Relaxed point defects in TiN2Be (P63mc)

Each is one defect in a periodic cell, named by the atoms that it adds and removes. Nearby atoms may have rearranged, and its site needn't be the most stable one. Unless it was free, the lattice is the bulk crystal's, which may come from another functional.

One N vacancy (Be24N47Ti24), relaxed in r2SCAN:
95
Lattice="8.8431 5.1056 0 -8.8431 5.1056 0 2.9477 5.1056 9.4289" pbc="T T T"
Ti -4.42 4.254 0.006
Ti 4.42 4.254 0.006
Ti -2.948 6.807 0.03
Ti 0 6.809 0.006
Ti 2.948 6.807 0.025
Ti 0 1.702 0.12
N -1.491 2.564 0.992
N 1.492 2.562 0.992
N -5.897 5.107 0.962
N -2.945 5.101 0.975
N 0 5.104 0.962
N 2.946 5.102 0.975
N 5.897 5.107 0.962
N -4.427 7.658 0.975
N -1.472 7.663 0.975
N 1.472 7.662 0.975
N 4.426 7.658 0.975
N -0.001 10.191 0.992
Be 1.75 2.711 2.591
Be -2.966 5.104 2.632
Be 0 5.066 2.615
Be 2.967 5.105 2.632
Be 5.93 5.126 2.615
Be -1.463 7.643 2.632
Be 1.464 7.642 2.632
Be -4.414 7.675 2.632
Be 4.412 7.676 2.632
Be 7.094 7.818 2.591
Be -0.001 9.893 2.591
Be 2.913 10.231 2.615
N -1.482 4.236 3.371
N 1.483 4.236 3.371
N 4.423 4.256 3.374
N -5.907 6.824 3.371
N -2.948 6.807 3.364
N 0.001 6.806 3.374
N 2.948 6.807 3.364
N 5.907 6.824 3.371
N -1.454 9.362 3.371
N 1.453 9.362 3.371
N 4.42 9.361 3.374
Ti -4.405 5.95 4.683
Ti -1.477 5.974 4.683
Ti 1.478 5.975 4.685
Ti 4.404 5.951 4.685
Ti -2.962 8.498 4.683
Ti 2.962 8.497 4.685
Ti 0 3.475 4.776
Ti -5.89 8.514 4.803
Ti 0.001 8.503 4.803
Ti 5.889 8.512 4.803
Ti -1.536 11.027 4.776
Ti 1.536 11.026 4.776
N 0 5.122 5.689
N 2.944 5.12 5.694
N -4.412 7.648 5.69
N 4.411 7.648 5.694
N 7.39 7.647 5.677
N -1.487 7.655 5.69
N 1.489 7.654 5.694
N -2.962 10.203 5.689
N 0 10.235 5.677
N 2.962 10.203 5.689
N 5.9 10.224 5.69
N 1.453 12.752 5.677
Be 2.946 5.139 7.364
Be 1.503 7.643 7.364
Be 4.394 7.641 7.364
Be -1.485 7.659 7.355
Be 7.385 7.655 7.354
Be -2.947 10.202 7.356
Be -0.005 10.227 7.354
Be 2.955 10.216 7.356
Be 5.902 10.221 7.355
Be 8.835 10.215 7.356
Be 1.463 12.752 7.354
Be 4.427 12.753 7.355
N 1.479 5.961 8.096
N 4.415 5.959 8.096
N -2.949 8.509 8.084
N -0.001 8.514 8.079
N 2.949 8.502 8.096
N 5.9 8.508 8.079
N 8.844 8.507 8.081
N -1.472 11.063 8.081
N 1.472 11.063 8.081
N 4.422 11.061 8.084
N 7.37 11.063 8.084
N 2.944 13.611 8.079
Ti -0.003 6.802 9.401
Ti 5.898 6.803 9.398
Ti -4.416 9.36 9.401
Ti 1.476 9.365 9.398
Ti 4.419 9.365 9.401
Ti 10.312 9.36 9.398
